Relaxed point defects in Bi4O4Se3 (Amm2)

Each is one defect in a periodic cell, named by the atoms that it adds and removes. Nearby atoms may have rearranged, and its site needn't be the most stable one. Unless it was free, the lattice is the bulk crystal's, which may come from another functional.

Mo in place of one Bi atom (Bi19MoO20Se15, charge +1), loosely relaxed in r2SCAN:
55
Lattice="-8.3791 -1.9613 6.6411 -8.3791 -1.9613 -6.6411 8.3791 -7.8453 0" pbc="T T T"
Bi -4.174 -5.944 -6.536
O -4.215 -7.839 -5.182
Bi -1.915 -7.942 -4.284
Bi -6.57 -3.951 -4.021
Se -8.275 -5.837 -2.752
Se -8.424 -1.986 -2.77
Se 0.04 -5.854 -2.74
Se -5.314 -5.917 -2.022
Se -5.444 -1.954 -1.965
Se -3.031 -1.971 -1.979
Se -5.714 -9.728 -1.913
Se -2.883 -6.022 -1.938
Se 2.9 -5.699 -1.888
Se -3.348 -10.153 -1.546
Se -11.026 -5.49 -1.181
Bi -8.728 -4.132 -0.268
Bi -8.375 -7.938 -0.036
Bi -0.004 -7.898 0.005
Bi 0.045 -3.938 0.004
Bi -4.127 -7.859 0.074
Bi 4.187 -7.862 0.146
Bi -4.188 -3.917 0.161
Mo -12.536 -4.022 0.602
O -8.31 -9.869 1.087
O -0.05 -9.814 1.116
O -10.338 -7.967 1.144
O 1.973 -7.906 1.106
O -6.33 -7.822 1.115
O -2.043 -7.802 1.143
O -8.35 -5.884 1.086
O -0.042 -5.898 1.089
O -14.536 -3.858 1.137
O -6.22 -3.934 1.144
O -1.974 -3.882 1.109
O 0.001 -1.906 1.075
O 6.189 -7.888 1.161
O -10.547 -3.854 1.158
O 2.01 -3.923 1.16
O -4.184 -10.115 1.411
O -4.143 -5.867 1.434
O -4.214 -1.974 1.433
O -12.518 -5.492 1.616
Bi -6.359 -5.886 2.34
Bi -6.44 -2.024 2.342
Bi -6.46 -9.829 2.449
Bi -1.957 -5.924 2.407
Bi -1.974 -1.901 2.374
Bi -1.871 -9.9 2.521
Bi 2.029 -5.869 2.468
Bi -10.126 -5.996 2.597
Se -8.421 -3.941 3.815
Se -0.112 -7.8 3.973
Se -2.99 -7.709 4.763
Se -5.564 -3.356 5.383
Bi -7.919 -2.118 6.336

Mo in place of one Bi atom (Bi19MoO20Se15, atomic moments summing to 0.9 μB), loosely relaxed in r2SCAN:
55
Lattice="-8.3791 -1.9613 6.6411 -8.3791 -1.9613 -6.6411 8.3791 -7.8453 0" pbc="T T T"
Bi -4.183 -5.866 -6.508
O -4.229 -7.827 -5.195
O -4.134 -3.701 -5.027
Bi -1.882 -7.922 -4.275
Bi -6.446 -3.924 -4.077
Se -8.256 -5.857 -2.792
Se 0.015 -5.884 -2.707
Se -8.47 -1.997 -2.732
Se -5.326 -5.924 -2.026
Se -3.038 -1.982 -1.986
Se -5.855 -9.748 -1.89
Se -2.883 -6.045 -1.92
Se 2.88 -5.718 -1.872
Se -5.46 -1.959 -1.946
Se -3.47 -10.208 -1.544
Se -10.929 -5.465 -1.189
Bi -8.654 -4.119 -0.234
Bi -8.37 -7.918 -0.017
Bi 0.003 -7.887 -0.001
Bi 0.042 -3.921 -0.01
Bi -4.116 -7.849 0.127
Bi 4.186 -7.835 0.179
Bi -4.194 -3.917 0.183
Mo -12.476 -4.032 0.544
O -8.312 -9.853 1.11
O -10.344 -7.944 1.135
O 1.979 -7.916 1.11
O -2.039 -7.8 1.141
O -8.338 -5.9 1.112
O -0.023 -5.883 1.083
O -1.967 -3.87 1.079
O 2.036 -3.905 1.148
O -8.433 -1.988 1.102
O 0.024 -1.891 1.071
O 6.167 -7.882 1.204
O -6.327 -7.822 1.161
O -14.516 -3.877 1.172
O -10.499 -3.913 1.216
O -6.245 -3.941 1.155
O -4.168 -10.118 1.447
O -4.236 -1.984 1.443
O -4.159 -5.843 1.474
Bi -6.444 -2.026 2.333
Bi -6.379 -5.888 2.375
Bi -1.932 -5.914 2.425
Bi -1.908 -1.905 2.377
Bi -1.885 -9.905 2.532
Bi -6.439 -9.819 2.459
Bi -10.242 -5.955 2.546
Bi 2.017 -5.82 2.465
Se -8.439 -3.933 3.843
Se -0.164 -7.778 3.916
Se -3.017 -7.704 4.744
Se -5.557 -3.426 5.372
Bi -7.834 -2.119 6.318

Mo in place of one Bi atom (Bi19MoO20Se15, charge +2, atomic moments summing to 0.9 μB), loosely relaxed in r2SCAN:
55
Lattice="-8.3791 -1.9613 6.6411 -8.3791 -1.9613 -6.6411 8.3791 -7.8453 0" pbc="T T T"
Bi 0.01 -9.794 -6.597
Bi -4.179 -5.924 -6.514
O -4.222 -3.866 -5.178
O -4.185 -7.799 -5.127
Bi -6.322 -3.854 -4.157
Bi -1.955 -7.877 -4.131
Bi -6.307 -7.685 -4.061
Bi -10.192 -3.884 -4.028
Se -0.116 -5.678 -2.797
Se -8.365 -5.912 -2.686
Se -0.125 -9.763 -2.534
Se -5.903 -10.211 -2.325
Se -3.484 -9.868 -2.217
Se -5.428 -5.959 -1.966
Se -11.35 -5.891 -1.993
Se -3.004 -5.864 -2.021
Se -5.19 -1.951 -1.983
Se -2.761 -1.976 -1.906
Se 2.642 -6.01 -1.489
Bi -8.375 -7.865 0.014
Bi 0.102 -7.868 0.043
Bi -8.378 -3.912 -0.002
Bi 0.085 -3.936 0.066
Bi -4.128 -7.827 0.243
Bi 4.209 -7.772 0.184
Bi -12.528 -3.905 0.175
Bi -4.065 -3.953 0.267
O -10.377 -3.776 0.989
O -10.42 -7.858 1.077
O -1.921 -7.923 1.076
O -8.334 -5.832 1.118
O -1.95 -3.928 1.146
O -8.336 -9.798 1.168
O -6.281 -7.885 1.151
O 6.403 -7.83 1.179
O 0.073 -5.891 1.164
O -14.732 -3.873 1.191
O 2.066 -3.853 1.213
O -6.306 -3.821 1.181
O -8.166 -1.964 1.234
O 0.061 -1.951 1.176
O 2.085 -8.237 1.281
O -4.118 -5.9 1.446
O -4.211 -9.812 1.485
O -4.381 -2.157 1.672
Mo -6.284 -2.112 2.19
Bi -6.359 -9.79 2.468
Bi -1.916 -9.849 2.481
Bi -10.379 -5.992 2.494
Bi -6.53 -5.912 2.543
Bi -1.905 -5.846 2.494
Se -8.107 -3.571 3.742
Se -0.466 -7.807 4.261
Se -5.391 -3.78 4.412
Se -3.063 -7.93 4.734

Mo in place of one Bi atom (Bi19MoO20Se15, charge -1, atomic moments summing to 1.8 μB), loosely relaxed in r2SCAN:
55
Lattice="-8.3791 -1.9613 6.6411 -8.3791 -1.9613 -6.6411 8.3791 -7.8453 0" pbc="T T T"
Bi -4.252 -5.923 -6.474
O -4.281 -7.686 -5.125
O -4.212 -3.818 -5.145
Bi -6.399 -3.871 -4.174
Bi -2.036 -7.885 -4.114
Bi -10.326 -3.882 -4.013
Se -0.088 -5.728 -2.835
Se -0.35 -9.704 -2.687
Se -8.28 -5.818 -2.637
Se -5.891 -10.143 -2.25
Se -3.439 -9.888 -2.239
Se -11.23 -5.878 -2.043
Se -2.938 -5.844 -1.961
Se -5.379 -5.935 -1.926
Se 2.726 -5.884 -1.694
Se -5.829 -2.046 -1.466
Se -2.287 -1.984 -1.299
Bi -0.203 -0.069 -0.057
Bi 0.267 -7.915 0.04
Bi -8.395 -7.849 -0.043
Bi -8.219 -3.867 -0.034
Bi -0.098 -3.88 0.024
Bi -4.134 -3.714 0.041
Bi 4.16 -8.016 0.1
Bi -12.549 -3.894 0.235
Bi -4.125 -7.883 0.251
O -10.416 -7.694 1.042
O -10.341 -3.767 1.01
O -8.411 -9.796 1.11
O -6.335 -7.953 1.074
O -1.898 -8.019 1.065
O 0.097 -5.933 1.092
O -8.31 -5.81 1.077
O 6.289 -7.793 1.186
O -1.941 -4.034 1.215
O -14.721 -3.89 1.168
O -6.278 -3.876 1.206
O 2.04 -3.812 1.204
O 0.067 -1.945 1.181
O -8.165 -1.943 1.315
O 2.093 -8.073 1.357
O -4.238 -9.839 1.492
O -4.131 -6.149 1.606
O -4.316 -2.043 1.646
Mo -6.271 -2.109 2.342
Bi -6.499 -9.81 2.38
Bi -10.269 -5.954 2.424
Bi -1.97 -5.93 2.448
Bi -1.824 -9.826 2.467
Bi -6.356 -5.879 2.499
Bi 2.038 -5.792 2.521
Se -7.967 -3.549 3.729
Se -0.379 -7.812 4.194
Se -5.267 -3.796 4.341
Se -3.106 -7.911 4.771

Mo in place of one Bi atom (Bi19MoO20Se15, charge -3), loosely relaxed in r2SCAN:
55
Lattice="-8.3791 -1.9613 6.6411 -8.3791 -1.9613 -6.6411 8.3791 -7.8453 0" pbc="T T T"
O -4.211 -7.973 -5.089
O -4.187 -3.9 -5.052
Bi -1.921 -7.912 -4.3
Bi -6.385 -3.873 -4.111
Se -8.289 -1.945 -2.879
Se -8.282 -5.914 -2.825
Se -0.011 -5.877 -2.656
Se -5.36 -5.964 -1.998
Se -2.916 -5.984 -1.954
Se 2.899 -5.793 -1.959
Se -5.408 -1.97 -2.001
Se -2.994 -1.974 -2.004
Se -5.693 -10.178 -1.274
Se -11.081 -5.529 -1.277
Se -2.659 -10.097 -1.223
Bi -8.939 -3.975 -0.331
Bi -16.209 -3.871 -0.34
Bi -0.104 -7.887 -0.024
Bi -8.389 -7.846 -0.032
Bi 0.073 -3.885 -0.027
Bi -4.21 -8.08 0.144
Bi -12.572 -7.596 0.136
Bi 4.167 -7.822 0.244
Bi -4.191 -3.958 0.247
Mo -12.574 -3.926 0.22
O 1.941 -7.934 1.043
O -1.973 -3.832 1.046
O -8.354 -9.823 1.059
O -10.378 -7.959 1.125
O -6.405 -7.739 1.128
O -8.422 -5.867 1.067
O -0.015 -5.881 1.073
O 2.033 -4.021 1.141
O -8.432 -1.994 1.088
O 0.033 -1.921 1.079
O 6.219 -7.876 1.153
O -2.058 -7.751 1.156
O -14.463 -3.912 1.192
O -10.687 -3.937 1.203
O -6.237 -3.897 1.171
O -4.206 -1.962 1.437
O -4.192 -5.78 1.543
O -4.213 -9.834 1.584
Bi -6.54 -2.009 2.33
Bi -1.851 -1.911 2.328
Bi -6.485 -5.827 2.353
Bi -2.022 -9.869 2.535
Bi -6.41 -9.808 2.524
Bi -1.97 -5.951 2.474
Bi -10.364 -5.895 2.525
Bi 1.95 -5.823 2.461
Se -0.116 -7.785 3.822
Se -8.485 -3.931 3.763
Se -3.033 -7.778 4.661
Se -5.727 -3.635 5.399

Mo in place of one Bi atom (Bi19MoO20Se15, charge -2, atomic moments summing to 1 μB), relaxed in r2SCAN:
55
Lattice="-8.3791 -1.9613 6.6411 -8.3791 -1.9613 -6.6411 8.3791 -7.8453 0" pbc="T T T"
O -4.223 -7.959 -5.106
O -4.194 -3.791 -5.129
Bi -1.945 -7.9 -4.304
Bi -6.408 -3.877 -4.107
Se -8.296 -1.946 -2.885
Se -8.294 -5.897 -2.81
Se -0.008 -5.873 -2.672
Se -5.363 -5.997 -1.984
Se -2.914 -6.027 -1.952
Se 2.9 -5.765 -1.954
Se -5.408 -1.972 -1.994
Se -2.992 -1.979 -1.988
Se -5.683 -10.181 -1.304
Se -11.072 -5.526 -1.286
Se -2.658 -10.118 -1.249
Bi -8.906 -3.98 -0.307
Bi -16.245 -3.863 -0.316
Bi -0.089 -7.881 -0.006
Bi -8.386 -7.846 -0.01
Bi 0.054 -3.89 -0.012
Bi -4.196 -8.056 0.127
Bi -12.584 -7.622 0.121
Bi 4.168 -7.826 0.217
Bi -4.195 -3.949 0.222
Mo -12.577 -3.923 0.302
O -8.352 -9.827 1.075
O -10.381 -7.948 1.119
O 1.941 -7.93 1.061
O -6.397 -7.748 1.125
O -8.421 -5.861 1.079
O -0.017 -5.88 1.082
O -1.976 -3.836 1.061
O -8.443 -1.994 1.106
O 0.042 -1.921 1.099
O 6.212 -7.877 1.153
O -2.059 -7.772 1.169
O 2.03 -4.001 1.154
O -14.488 -3.909 1.206
O -10.664 -3.94 1.218
O -6.234 -3.897 1.166
O -4.21 -1.959 1.443
O -4.205 -9.944 1.506
O -4.183 -5.792 1.525
Bi -6.531 -2.012 2.322
Bi -1.862 -1.91 2.321
Bi -6.461 -5.837 2.351
Bi -1.998 -9.867 2.54
Bi -6.434 -9.805 2.524
Bi -1.979 -5.955 2.468
Bi -10.338 -5.897 2.523
Bi 1.958 -5.819 2.454
Se -0.105 -7.798 3.834
Se -8.486 -3.925 3.761
Se -3.03 -7.753 4.659
Se -5.727 -3.614 5.378
